Relaxed surfaces of Sc4PS2 (Cmcm)

Miller indices refer to the conventional cell with roughly a = 3.6 Å, b = 11.9 Å, c = 12.1 Å. A slab's termination, or an adsorbate's site, needn't be the most stable one. Unless it was free, the lattice is the bulk crystal's, which may come from another functional.

A (130) slab (8 P, 16 S and 32 Sc atoms), relaxed in RPBE with the first 28 atoms held:
56
Lattice="8.1557 0 0 0 12.2188 0 0 0 24.9232" pbc="T T F"
P 2.163 9.164 6.316
Sc 4.755 9.164 6.498
S 5.575 6.801 6.67
S 5.575 11.528 6.67
Sc 8.075 7.668 6.903
Sc 8.075 10.66 6.903
S 0.719 0.832 7.174
S 0.719 5.277 7.174
Sc 3.129 6.162 7.264
Sc 3.129 12.166 7.264
Sc 6.405 1.47 7.72
Sc 6.405 4.639 7.72
P 4.143 3.055 7.888
Sc 1.479 3.055 8.132
Sc 2.409 9.164 8.943
P 7.909 9.164 9.064
Sc 5.642 7.621 9.397
Sc 5.642 10.707 9.397
S 3.162 6.883 9.615
S 3.162 11.445 9.615
Sc 0.707 0 9.857
Sc 0.707 6.109 9.857
S 6.408 0.774 10.099
S 6.408 5.336 10.099
Sc 3.928 1.512 10.318
Sc 3.928 4.597 10.318
P 1.649 3.055 10.721
Sc 7.18 3.055 10.807
P 5.389 9.164 11.689
Sc 8.011 9.164 11.68
Sc 3.13 7.631 12.119
Sc 3.13 10.697 12.119
S 0.662 6.855 12.28
S 0.662 11.473 12.28
Sc 6.365 6.111 12.614
Sc 6.365 12.217 12.614
S 3.913 0.767 12.76
S 3.913 5.343 12.76
Sc 1.446 1.517 13.081
Sc 1.446 4.592 13.081
P 7.313 3.055 13.364
Sc 4.654 3.055 13.48
Sc 5.597 9.164 14.278
P 2.924 9.164 14.528
Sc 0.662 7.57 14.669
Sc 0.662 10.758 14.669
Sc 3.934 0.029 15.12
Sc 3.934 6.08 15.12
S 6.351 6.948 15.262
S 6.351 11.38 15.262
Sc 7.15 1.556 15.524
Sc 7.15 4.554 15.524
S 1.503 0.689 15.76
S 1.503 5.421 15.76
Sc 2.337 3.055 15.943
P 4.921 3.055 16.109

A (130) slab with O added as an adsorbate (1 O, 8 P, 16 S and 32 Sc atoms), relaxed in RPBE with the first 28 atoms held:
57
Lattice="8.1557 0 0 0 12.2188 0 0 0 24.9232" pbc="T T F"
P 2.163 9.164 6.316
Sc 4.755 9.164 6.498
S 5.575 6.801 6.67
S 5.575 11.528 6.67
Sc 8.075 7.668 6.903
Sc 8.075 10.66 6.903
S 0.719 0.832 7.174
S 0.719 5.277 7.174
Sc 3.129 6.162 7.264
Sc 3.129 12.166 7.264
Sc 6.405 1.47 7.72
Sc 6.405 4.639 7.72
P 4.143 3.055 7.888
Sc 1.479 3.055 8.132
Sc 2.409 9.164 8.943
P 7.909 9.164 9.064
Sc 5.642 7.621 9.397
Sc 5.642 10.707 9.397
S 3.162 6.883 9.615
S 3.162 11.445 9.615
Sc 0.707 0 9.857
Sc 0.707 6.109 9.857
S 6.408 0.774 10.099
S 6.408 5.336 10.099
Sc 3.928 1.512 10.318
Sc 3.928 4.597 10.318
P 1.649 3.055 10.721
Sc 7.18 3.055 10.807
P 5.386 9.164 11.707
Sc 7.997 9.164 11.673
Sc 3.124 7.63 12.099
Sc 3.124 10.698 12.099
S 0.655 6.856 12.278
S 0.655 11.473 12.278
Sc 6.373 0.025 12.622
Sc 6.373 6.084 12.622
S 3.915 0.759 12.77
S 3.915 5.35 12.77
Sc 1.447 1.514 13.064
Sc 1.447 4.595 13.064
Sc 4.69 3.055 13.405
P 7.344 3.055 13.394
Sc 5.534 9.164 14.308
P 2.856 9.164 14.445
Sc 0.637 7.601 14.639
Sc 0.637 10.728 14.639
Sc 4.05 0.381 15.207
Sc 4.05 5.729 15.207
S 6.328 6.928 15.276
S 6.328 11.401 15.276
Sc 7.21 1.594 15.628
Sc 7.21 4.515 15.628
S 1.571 0.585 15.694
S 1.571 5.524 15.694
Sc 1.994 3.055 16.047
P 4.745 3.055 16.023
O 0.01 3.055 16.647

A (130) slab with O added as an adsorbate (1 O, 8 P, 16 S and 32 Sc atoms), relaxed in RPBE with the first 28 atoms held:
57
Lattice="8.1557 0 0 0 12.2188 0 0 0 24.9232" pbc="T T F"
P 2.163 9.164 6.316
Sc 4.755 9.164 6.498
S 5.575 6.801 6.67
S 5.575 11.528 6.67
Sc 8.075 7.668 6.903
Sc 8.075 10.66 6.903
S 0.719 0.832 7.174
S 0.719 5.277 7.174
Sc 3.129 6.162 7.264
Sc 3.129 12.166 7.264
Sc 6.405 1.47 7.72
Sc 6.405 4.639 7.72
P 4.143 3.055 7.888
Sc 1.479 3.055 8.132
Sc 2.409 9.164 8.943
P 7.909 9.164 9.064
Sc 5.642 7.621 9.397
Sc 5.642 10.707 9.397
S 3.162 6.883 9.615
S 3.162 11.445 9.615
Sc 0.707 0 9.857
Sc 0.707 6.109 9.857
S 6.408 0.774 10.099
S 6.408 5.336 10.099
Sc 3.928 1.512 10.318
Sc 3.928 4.597 10.318
P 1.649 3.055 10.721
Sc 7.18 3.055 10.807
P 5.357 8.904 11.687
Sc 7.974 9.212 11.791
Sc 3.05 7.612 12.079
Sc 3.209 10.699 12.141
S 0.579 6.833 12.24
S 0.744 11.539 12.283
Sc 6.208 6.306 12.505
Sc 6.536 0.333 12.693
S 4.008 0.773 12.788
S 3.854 5.357 12.787
Sc 1.557 1.564 13.113
Sc 1.397 4.584 13.069
P 7.358 2.833 13.385
Sc 4.699 3.105 13.501
O 7.783 9.252 14.035
Sc 5.678 9.214 14.235
P 2.911 8.998 14.508
Sc 0.585 7.541 14.581
Sc 0.794 10.789 14.63
Sc 3.727 6.462 15.045
Sc 4.113 0.394 15.261
S 6.221 6.92 15.276
S 6.375 11.468 15.337
Sc 7.099 4.534 15.439
Sc 7.284 1.567 15.627
S 1.443 5.434 15.764
S 1.627 0.723 15.851
Sc 2.427 3.132 15.954
P 5 2.775 16.139

A (130) slab (6 P, 12 S and 24 Sc atoms), relaxed in RPBE with the first 24 atoms held:
42
Lattice="8.1557 0 0 0 12.2188 0 0 0 22.2149" pbc="T T F"
P 2.156 9.164 6.274
Sc 4.739 9.164 6.493
S 5.583 6.8 6.667
S 5.583 11.528 6.667
Sc 8.098 7.649 6.86
Sc 8.098 10.679 6.86
S 0.722 0.839 7.175
S 0.722 5.27 7.175
Sc 3.181 0.114 7.322
Sc 3.181 5.995 7.322
Sc 6.407 1.468 7.731
Sc 6.407 4.642 7.731
P 4.131 3.055 7.88
Sc 1.463 3.055 8.135
Sc 2.391 9.164 8.908
P 7.921 9.164 8.994
Sc 5.642 7.621 9.397
Sc 5.642 10.707 9.397
S 3.162 6.883 9.615
S 3.162 11.445 9.615
Sc 0.707 0 9.857
Sc 0.707 6.109 9.857
S 6.408 0.774 10.099
S 6.408 5.336 10.099
Sc 3.948 1.519 10.336
Sc 3.948 4.59 10.336
P 1.679 3.055 10.677
Sc 7.184 3.055 10.788
Sc 8.107 9.164 11.584
P 5.441 9.164 11.833
Sc 3.171 7.576 11.985
Sc 3.171 10.752 11.985
Sc 6.405 6.198 12.398
Sc 6.405 12.131 12.398
S 0.7 6.947 12.539
S 0.7 11.381 12.539
Sc 1.486 1.546 12.829
Sc 1.486 4.564 12.829
S 3.995 0.693 13.052
S 3.995 5.416 13.052
Sc 4.847 3.055 13.219
P 7.432 3.055 13.422

A (130) slab with H added as an adsorbate (1 H, 6 P, 12 S and 24 Sc atoms), relaxed in RPBE with the first 24 atoms held:
43
Lattice="8.1557 0 0 0 12.2188 0 0 0 22.2149" pbc="T T F"
P 2.156 9.164 6.274
Sc 4.739 9.164 6.493
S 5.583 6.8 6.667
S 5.583 11.528 6.667
Sc 8.098 7.649 6.86
Sc 8.098 10.679 6.86
S 0.722 0.839 7.175
S 0.722 5.27 7.175
Sc 3.181 0.114 7.322
Sc 3.181 5.995 7.322
Sc 6.407 1.468 7.731
Sc 6.407 4.642 7.731
P 4.131 3.055 7.88
Sc 1.463 3.055 8.135
Sc 2.391 9.164 8.908
P 7.921 9.164 8.994
Sc 5.642 7.621 9.397
Sc 5.642 10.707 9.397
S 3.162 6.883 9.615
S 3.162 11.445 9.615
Sc 0.707 0 9.857
Sc 0.707 6.109 9.857
S 6.408 0.774 10.099
S 6.408 5.336 10.099
Sc 3.944 1.513 10.339
Sc 3.95 4.584 10.336
P 1.677 3.006 10.687
Sc 7.175 3.051 10.796
Sc 8.078 9.159 11.592
P 5.4 9.345 11.812
Sc 3.194 7.602 11.968
Sc 3.099 10.763 11.976
Sc 6.293 11.9 12.341
Sc 6.58 5.834 12.518
S 0.73 6.944 12.515
S 0.632 11.403 12.555
Sc 1.516 1.563 12.875
Sc 1.557 4.563 12.861
S 4.004 0.66 13.023
S 4.064 5.463 13.029
Sc 4.777 3.06 13.225
P 7.385 3.423 13.415
H 2.539 3.047 13.85

A (130) slab with H added as an adsorbate (1 H, 6 P, 12 S and 24 Sc atoms), relaxed in RPBE with the first 24 atoms held:
43
Lattice="8.1557 0 0 0 12.2188 0 0 0 22.2149" pbc="T T F"
P 2.156 9.164 6.274
Sc 4.739 9.164 6.493
S 5.583 6.8 6.667
S 5.583 11.528 6.667
Sc 8.098 7.649 6.86
Sc 8.098 10.679 6.86
S 0.722 0.839 7.175
S 0.722 5.27 7.175
Sc 3.181 0.114 7.322
Sc 3.181 5.995 7.322
Sc 6.407 1.468 7.731
Sc 6.407 4.642 7.731
P 4.131 3.055 7.88
Sc 1.463 3.055 8.135
Sc 2.391 9.164 8.908
P 7.921 9.164 8.994
Sc 5.642 7.621 9.397
Sc 5.642 10.707 9.397
S 3.162 6.883 9.615
S 3.162 11.445 9.615
Sc 0.707 0 9.857
Sc 0.707 6.109 9.857
S 6.408 0.774 10.099
S 6.408 5.336 10.099
Sc 3.946 1.516 10.344
Sc 3.946 4.593 10.344
P 1.683 3.055 10.68
Sc 7.187 3.055 10.8
H 2.137 9.164 11.307
Sc 8.139 9.164 11.563
P 5.451 9.164 11.837
Sc 3.171 7.557 11.975
Sc 3.171 10.771 11.975
Sc 6.381 6.287 12.377
Sc 6.381 12.041 12.377
S 0.696 6.937 12.544
S 0.696 11.391 12.544
Sc 1.502 1.552 12.834
Sc 1.502 4.557 12.834
S 4.021 0.696 13.073
S 4.021 5.414 13.073
Sc 4.878 3.055 13.232
P 7.459 3.055 13.435

A (130) slab with OH added as an adsorbate (1 H, 1 O, 6 P, 12 S and 24 Sc atoms), relaxed in RPBE with the first 24 atoms held:
44
Lattice="8.1557 0 0 0 12.2188 0 0 0 22.2149" pbc="T T F"
P 2.156 9.164 6.274
Sc 4.739 9.164 6.493
S 5.583 6.8 6.667
S 5.583 11.528 6.667
Sc 8.098 7.649 6.86
Sc 8.098 10.679 6.86
S 0.722 0.839 7.175
S 0.722 5.27 7.175
Sc 3.181 0.114 7.322
Sc 3.181 5.995 7.322
Sc 6.407 1.468 7.731
Sc 6.407 4.642 7.731
P 4.131 3.055 7.88
Sc 1.463 3.055 8.135
Sc 2.391 9.164 8.908
P 7.921 9.164 8.994
Sc 5.642 7.621 9.397
Sc 5.642 10.707 9.397
S 3.162 6.883 9.615
S 3.162 11.445 9.615
Sc 0.707 0 9.857
Sc 0.707 6.109 9.857
S 6.408 0.774 10.099
S 6.408 5.336 10.099
Sc 3.945 4.584 10.348
Sc 3.944 1.509 10.359
P 1.669 2.949 10.697
Sc 7.175 3.048 10.799
Sc 8.085 9.152 11.587
P 5.412 9.34 11.81
Sc 3.199 7.615 11.958
Sc 3.113 10.755 11.97
Sc 6.314 11.891 12.331
Sc 6.586 5.843 12.506
S 0.739 6.947 12.526
S 0.651 11.39 12.563
Sc 1.539 4.56 12.837
Sc 1.494 1.551 12.897
S 4.037 0.635 13.009
S 4.079 5.491 13.009
Sc 4.744 3.064 13.265
P 7.351 3.407 13.424
O 2.526 3.043 14.158
H 2.255 3.122 15.087

A (130) slab with OH added as an adsorbate (1 H, 1 O, 6 P, 12 S and 24 Sc atoms), relaxed in RPBE with the first 24 atoms held:
44
Lattice="8.1557 0 0 0 12.2188 0 0 0 22.2149" pbc="T T F"
P 2.156 9.164 6.274
Sc 4.739 9.164 6.493
S 5.583 6.8 6.667
S 5.583 11.528 6.667
Sc 8.098 7.649 6.86
Sc 8.098 10.679 6.86
S 0.722 0.839 7.175
S 0.722 5.27 7.175
Sc 3.181 0.114 7.322
Sc 3.181 5.995 7.322
Sc 6.407 1.468 7.731
Sc 6.407 4.642 7.731
P 4.131 3.055 7.88
Sc 1.463 3.055 8.135
Sc 2.391 9.164 8.908
P 7.921 9.164 8.994
Sc 5.642 7.621 9.397
Sc 5.642 10.707 9.397
S 3.162 6.883 9.615
S 3.162 11.445 9.615
Sc 0.707 0 9.857
Sc 0.707 6.109 9.857
S 6.408 0.774 10.099
S 6.408 5.336 10.099
Sc 3.947 1.496 10.346
Sc 3.952 4.574 10.314
P 1.666 2.851 10.671
Sc 7.191 3.048 10.781
Sc 8.015 9.143 11.542
P 5.438 9.334 11.718
Sc 3.233 7.615 12.101
Sc 3.112 10.703 12.103
Sc 6.249 11.888 12.331
Sc 6.569 5.807 12.516
S 0.702 6.942 12.495
S 0.586 11.385 12.528
Sc 1.557 4.568 12.74
Sc 1.42 1.534 12.874
S 4.048 5.381 13.031
S 3.95 0.678 13.067
Sc 4.882 3.011 13.205
P 7.46 3.406 13.42
O 2.878 9.142 13.517
H 2.048 9.095 14.016

A (130) slab (6 P, 12 S and 24 Sc atoms), relaxed in RPBE with the first 24 atoms held:
42
Lattice="8.1557 0 0 0 12.2188 0 0 0 22.2149" pbc="T T F"
P 2.156 9.164 6.274
Sc 4.739 9.164 6.493
S 5.583 6.8 6.667
S 5.583 11.528 6.667
Sc 8.098 7.649 6.86
Sc 8.098 10.679 6.86
S 0.722 0.839 7.175
S 0.722 5.27 7.175
Sc 3.181 0.114 7.322
Sc 3.181 5.995 7.322
Sc 6.407 1.468 7.731
Sc 6.407 4.642 7.731
P 4.131 3.055 7.88
Sc 1.463 3.055 8.135
Sc 2.391 9.164 8.908
P 7.921 9.164 8.994
Sc 5.642 7.621 9.397
Sc 5.642 10.707 9.397
S 3.162 6.883 9.615
S 3.162 11.445 9.615
Sc 0.707 0 9.857
Sc 0.707 6.109 9.857
S 6.408 0.774 10.099
S 6.408 5.336 10.099
Sc 3.953 4.571 10.319
Sc 3.95 1.501 10.353
P 1.671 2.876 10.673
Sc 7.191 3.049 10.783
Sc 8.074 9.141 11.587
P 5.4 9.341 11.814
Sc 3.219 7.576 11.983
Sc 3.101 10.768 11.988
Sc 6.268 11.891 12.341
Sc 6.593 5.825 12.518
S 0.749 6.947 12.514
S 0.623 11.386 12.545
Sc 1.579 4.571 12.756
Sc 1.42 1.547 12.882
S 4.068 5.397 13.036
S 3.958 0.686 13.066
Sc 4.9 3.021 13.213
P 7.476 3.412 13.423

A (023) slab (6 P, 12 S and 24 Sc atoms), relaxed in RPBE with the first 16 atoms held:
42
Lattice="3.6741 0 0 1.8371 21.7848 0 0 0 24.7616" pbc="T T F"
Sc 1.837 20.264 10.568
Sc 1.837 1.55 10.822
Sc 3.674 4.621 11.076
Sc 1.837 7.745 11.329
Sc 1.837 11.329 11.894
S 3.674 13.135 12.225
S 3.674 2.479 12.386
P 3.674 9.299 12.382
Sc 1.837 14.931 12.508
S 1.837 5.599 12.63
P 3.674 20.564 12.634
S 3.674 16.728 12.791
Sc 1.837 18.534 13.122
Sc 3.674 0.333 13.687
Sc 1.837 3.457 13.94
Sc 3.674 6.528 14.194
Sc 3.674 21.72 7.776
Sc 3.674 2.766 8.031
Sc 1.837 17.682 8.018
Sc 3.674 6.407 8.681
S 1.837 8.203 8.661
S 3.674 19.326 8.76
P 1.837 4.331 9.092
S 3.674 0.633 9.322
S 1.837 11.731 9.273
Sc 3.674 9.839 9.601
Sc 3.674 13.587 9.748
P 1.837 15.474 9.667
Sc 3.674 17.189 10.384
Sc 1.837 9.686 14.542
Sc 3.674 12.717 14.766
P 1.837 14.466 15.246
Sc 3.674 16.323 15.252
Sc 3.674 20.04 15.414
S 1.837 7.479 15.683
S 1.837 18.166 15.75
P 3.674 3.795 15.908
S 3.674 10.565 16.166
Sc 1.837 1.694 16.339
S 1.837 21.689 16.363
Sc 1.837 5.351 16.965
Sc 3.674 8.249 17.182

A (023) slab (6 P, 12 S and 24 Sc atoms), relaxed in RPBE with the first 27 atoms held:
42
Lattice="3.6741 0 0 1.8371 21.7848 0 0 0 24.7616" pbc="T T F"
Sc 3.674 21.72 6.526
Sc 3.674 2.766 6.781
Sc 1.837 17.682 6.768
Sc 3.674 6.407 7.431
S 1.837 8.203 7.411
S 3.674 19.326 7.51
P 1.837 4.331 7.842
S 1.837 11.731 8.023
S 3.674 0.633 8.072
Sc 3.674 9.839 8.351
P 1.837 15.474 8.417
Sc 3.674 13.587 8.498
Sc 3.674 17.189 9.134
Sc 1.837 20.264 9.318
Sc 1.837 1.55 9.572
Sc 3.674 4.621 9.826
Sc 1.837 7.745 10.079
Sc 1.837 11.329 10.644
S 3.674 13.135 10.975
S 3.674 2.479 11.136
P 3.674 9.299 11.132
Sc 1.837 14.931 11.258
S 1.837 5.599 11.38
P 3.674 20.564 11.384
S 3.674 16.728 11.541
Sc 1.837 18.534 11.872
Sc 3.674 0.333 12.437
Sc 1.837 3.428 12.655
Sc 3.674 6.162 13.153
Sc 1.837 9.61 13.28
Sc 3.674 12.668 13.514
P 1.837 14.43 13.992
Sc 3.674 16.291 14
Sc 3.674 20.021 14.161
S 1.837 7.388 14.44
S 1.837 18.142 14.499
P 3.674 3.746 14.623
S 3.674 10.469 14.9
Sc 1.837 1.658 15.084
S 1.837 21.662 15.118
Sc 1.837 5.259 15.785
Sc 3.674 8.15 15.964

A (023) slab (6 P, 12 S and 24 Sc atoms), relaxed in RPBE with the first 27 atoms held:
42
Lattice="3.6741 0 0 1.8371 21.7848 0 0 0 24.7616" pbc="T T F"
Sc 3.674 8.249 6.33
Sc 1.837 5.351 6.547
S 1.837 21.689 7.148
Sc 1.837 1.694 7.173
S 3.674 10.565 7.346
P 3.674 3.795 7.604
S 1.837 7.479 7.829
S 1.837 18.166 7.762
Sc 3.674 20.04 8.098
P 1.837 14.466 8.265
Sc 3.674 16.323 8.259
Sc 3.674 12.717 8.746
Sc 1.837 9.686 8.97
Sc 3.674 6.528 9.318
Sc 1.837 3.457 9.572
Sc 3.674 0.333 9.825
Sc 1.837 18.534 10.39
S 3.674 16.728 10.721
S 1.837 5.599 10.881
P 3.674 20.564 10.877
Sc 1.837 14.931 11.004
S 3.674 2.479 11.126
P 3.674 9.299 11.13
S 3.674 13.135 11.286
Sc 1.837 11.329 11.618
Sc 1.837 7.745 12.183
Sc 3.674 4.621 12.435
Sc 1.837 1.899 12.906
Sc 3.674 17.204 13.14
Sc 1.837 20.21 13.065
Sc 3.674 13.585 13.762
P 1.837 15.471 13.84
Sc 3.674 9.836 13.909
S 3.674 0.667 14.193
S 1.837 11.729 14.24
P 1.837 4.33 14.389
Sc 3.674 6.416 14.839
S 3.674 19.339 14.833
S 1.837 8.204 14.86
Sc 1.837 17.642 15.514
Sc 3.674 2.803 15.551
Sc 1.837 0.005 15.785

A (023) slab with H added as an adsorbate (1 H, 12 P, 24 S and 48 Sc atoms), relaxed in RPBE with the first 54 atoms held:
85
Lattice="7.3482 0 0 1.8371 21.7848 0 0 0 24.7616" pbc="T T F"
Sc 3.674 8.249 6.33
Sc 7.348 8.249 6.33
Sc 1.837 5.351 6.547
Sc 5.511 5.351 6.547
S 1.837 21.689 7.148
S 5.511 21.689 7.148
Sc 1.837 1.694 7.173
Sc 5.511 1.694 7.173
S 3.674 10.565 7.346
S 7.348 10.565 7.346
P 3.674 3.795 7.604
P 7.348 3.795 7.604
S 1.837 7.479 7.829
S 5.511 7.479 7.829
S 1.837 18.166 7.762
S 5.511 18.166 7.762
Sc 3.674 20.04 8.098
Sc 7.348 20.04 8.098
P 1.837 14.466 8.265
P 5.511 14.466 8.265
Sc 3.674 16.323 8.259
Sc 7.348 16.323 8.259
Sc 3.674 12.717 8.746
Sc 7.348 12.717 8.746
Sc 1.837 9.686 8.97
Sc 5.511 9.686 8.97
Sc 3.674 6.528 9.318
Sc 7.348 6.528 9.318
Sc 1.837 3.457 9.572
Sc 5.511 3.457 9.572
Sc 3.674 0.333 9.825
Sc 7.348 0.333 9.825
Sc 1.837 18.534 10.39
Sc 5.511 18.534 10.39
S 3.674 16.728 10.721
S 7.348 16.728 10.721
S 1.837 5.599 10.881
S 5.511 5.599 10.881
P 3.674 20.564 10.877
P 7.348 20.564 10.877
Sc 1.837 14.931 11.004
Sc 5.511 14.931 11.004
S 3.674 2.479 11.126
S 7.348 2.479 11.126
P 3.674 9.299 11.13
P 7.348 9.299 11.13
S 3.674 13.135 11.286
S 7.348 13.135 11.286
Sc 1.837 11.329 11.618
Sc 5.511 11.329 11.618
Sc 1.837 7.745 12.183
Sc 5.511 7.745 12.183
Sc 3.674 4.621 12.435
Sc 7.348 4.621 12.435
Sc 1.837 1.879 12.904
Sc 5.511 1.884 12.909
Sc 7.348 17.252 13.098
Sc 1.878 20.199 13.06
Sc 5.471 20.199 13.06
Sc 3.674 17.196 13.164
Sc 3.674 13.594 13.761
Sc 7.348 13.598 13.765
Sc 3.674 9.843 13.912
Sc 7.348 9.844 13.913
P 1.829 15.507 13.861
P 5.519 15.507 13.86
S 3.665 0.649 14.203
S 7.357 0.649 14.202
S 1.838 11.741 14.241
S 5.51 11.741 14.241
P 1.837 4.315 14.388
P 5.511 4.316 14.395
S 7.348 19.395 14.691
Sc 3.675 6.411 14.837
Sc 7.347 6.411 14.837
S 1.837 8.202 14.857
S 5.511 8.203 14.857
S 3.674 19.173 14.959
Sc 3.669 2.79 15.548
Sc 7.354 2.79 15.548
Sc 1.582 17.637 15.59
Sc 5.766 17.637 15.591
Sc 3.674 21.728 15.788
Sc 7.348 21.769 15.776
H 7.348 17.223 16.825

A (023) slab with H added as an adsorbate (1 H, 12 P, 24 S and 48 Sc atoms), relaxed in RPBE with the first 54 atoms held:
85
Lattice="7.3482 0 0 1.8371 21.7848 0 0 0 24.7616" pbc="T T F"
Sc 3.674 8.249 6.33
Sc 7.348 8.249 6.33
Sc 1.837 5.351 6.547
Sc 5.511 5.351 6.547
S 1.837 21.689 7.148
S 5.511 21.689 7.148
Sc 1.837 1.694 7.173
Sc 5.511 1.694 7.173
S 3.674 10.565 7.346
S 7.348 10.565 7.346
P 3.674 3.795 7.604
P 7.348 3.795 7.604
S 1.837 7.479 7.829
S 5.511 7.479 7.829
S 1.837 18.166 7.762
S 5.511 18.166 7.762
Sc 3.674 20.04 8.098
Sc 7.348 20.04 8.098
P 1.837 14.466 8.265
P 5.511 14.466 8.265
Sc 3.674 16.323 8.259
Sc 7.348 16.323 8.259
Sc 3.674 12.717 8.746
Sc 7.348 12.717 8.746
Sc 1.837 9.686 8.97
Sc 5.511 9.686 8.97
Sc 3.674 6.528 9.318
Sc 7.348 6.528 9.318
Sc 1.837 3.457 9.572
Sc 5.511 3.457 9.572
Sc 3.674 0.333 9.825
Sc 7.348 0.333 9.825
Sc 1.837 18.534 10.39
Sc 5.511 18.534 10.39
S 3.674 16.728 10.721
S 7.348 16.728 10.721
S 1.837 5.599 10.881
S 5.511 5.599 10.881
P 3.674 20.564 10.877
P 7.348 20.564 10.877
Sc 1.837 14.931 11.004
Sc 5.511 14.931 11.004
S 3.674 2.479 11.126
S 7.348 2.479 11.126
P 3.674 9.299 11.13
P 7.348 9.299 11.13
S 3.674 13.135 11.286
S 7.348 13.135 11.286
Sc 1.837 11.329 11.618
Sc 5.511 11.329 11.618
Sc 1.837 7.745 12.183
Sc 5.511 7.745 12.183
Sc 3.674 4.621 12.435
Sc 7.348 4.621 12.435
Sc 1.837 1.885 12.884
Sc 5.511 1.902 12.924
Sc 3.674 17.21 13.147
Sc 7.348 17.203 13.135
Sc 1.843 20.211 13.065
Sc 5.505 20.21 13.065
Sc 3.674 13.588 13.763
Sc 7.348 13.587 13.763
P 1.837 15.475 13.839
P 5.511 15.475 13.84
Sc 3.673 9.835 13.912
Sc 7.35 9.835 13.911
S 3.668 0.672 14.201
S 7.355 0.672 14.203
S 1.837 11.728 14.241
S 5.511 11.729 14.24
P 1.837 4.306 14.352
P 5.511 4.31 14.42
Sc 3.684 6.404 14.844
Sc 7.339 6.404 14.843
S 3.674 19.325 14.834
S 7.349 19.333 14.788
S 1.837 8.191 14.861
S 5.511 8.203 14.86
Sc 1.812 17.646 15.522
Sc 5.536 17.647 15.522
Sc 3.616 2.794 15.565
Sc 7.406 2.796 15.565
Sc 1.839 0.004 15.774
Sc 7.348 21.75 15.757
H 1.836 1.95 16.515

A (023) slab with OH added as an adsorbate (1 H, 1 O, 12 P, 24 S and 48 Sc atoms), relaxed in RPBE with the first 54 atoms held:
86
Lattice="7.3482 0 0 1.8371 21.7848 0 0 0 24.7616" pbc="T T F"
Sc 3.674 8.249 6.33
Sc 7.348 8.249 6.33
Sc 1.837 5.351 6.547
Sc 5.511 5.351 6.547
S 1.837 21.689 7.148
S 5.511 21.689 7.148
Sc 1.837 1.694 7.173
Sc 5.511 1.694 7.173
S 3.674 10.565 7.346
S 7.348 10.565 7.346
P 3.674 3.795 7.604
P 7.348 3.795 7.604
S 1.837 7.479 7.829
S 5.511 7.479 7.829
S 1.837 18.166 7.762
S 5.511 18.166 7.762
Sc 3.674 20.04 8.098
Sc 7.348 20.04 8.098
P 1.837 14.466 8.265
P 5.511 14.466 8.265
Sc 3.674 16.323 8.259
Sc 7.348 16.323 8.259
Sc 3.674 12.717 8.746
Sc 7.348 12.717 8.746
Sc 1.837 9.686 8.97
Sc 5.511 9.686 8.97
Sc 3.674 6.528 9.318
Sc 7.348 6.528 9.318
Sc 1.837 3.457 9.572
Sc 5.511 3.457 9.572
Sc 3.674 0.333 9.825
Sc 7.348 0.333 9.825
Sc 1.837 18.534 10.39
Sc 5.511 18.534 10.39
S 3.674 16.728 10.721
S 7.348 16.728 10.721
S 1.837 5.599 10.881
S 5.511 5.599 10.881
P 3.674 20.564 10.877
P 7.348 20.564 10.877
Sc 1.837 14.931 11.004
Sc 5.511 14.931 11.004
S 3.674 2.479 11.126
S 7.348 2.479 11.126
P 3.674 9.299 11.13
P 7.348 9.299 11.13
S 3.674 13.135 11.286
S 7.348 13.135 11.286
Sc 1.837 11.329 11.618
Sc 5.511 11.329 11.618
Sc 1.837 7.745 12.183
Sc 5.511 7.745 12.183
Sc 3.674 4.621 12.435
Sc 7.348 4.621 12.435
Sc 1.837 1.889 12.91
Sc 5.511 1.88 12.903
Sc 3.674 17.259 13.096
Sc 1.793 20.202 13.058
Sc 5.554 20.202 13.058
Sc 7.348 17.199 13.164
Sc 3.674 13.595 13.758
Sc 7.348 13.591 13.761
Sc 3.674 9.843 13.913
Sc 7.348 9.842 13.912
P 1.848 15.508 13.868
P 5.5 15.508 13.868
S 3.683 0.651 14.201
S 7.34 0.651 14.201
S 1.836 11.742 14.242
S 5.512 11.742 14.242
P 1.837 4.317 14.397
P 5.511 4.314 14.386
S 3.674 19.4 14.7
Sc 3.675 6.411 14.837
Sc 7.348 6.411 14.837
S 1.837 8.203 14.858
S 5.511 8.202 14.856
S 7.348 19.176 14.944
Sc 3.681 2.792 15.548
Sc 7.341 2.792 15.548
Sc 2.092 17.622 15.617
Sc 5.256 17.622 15.618
Sc 7.349 21.721 15.782
Sc 3.674 21.779 15.777
O 3.674 17.204 17.01
H 3.674 16.555 17.729
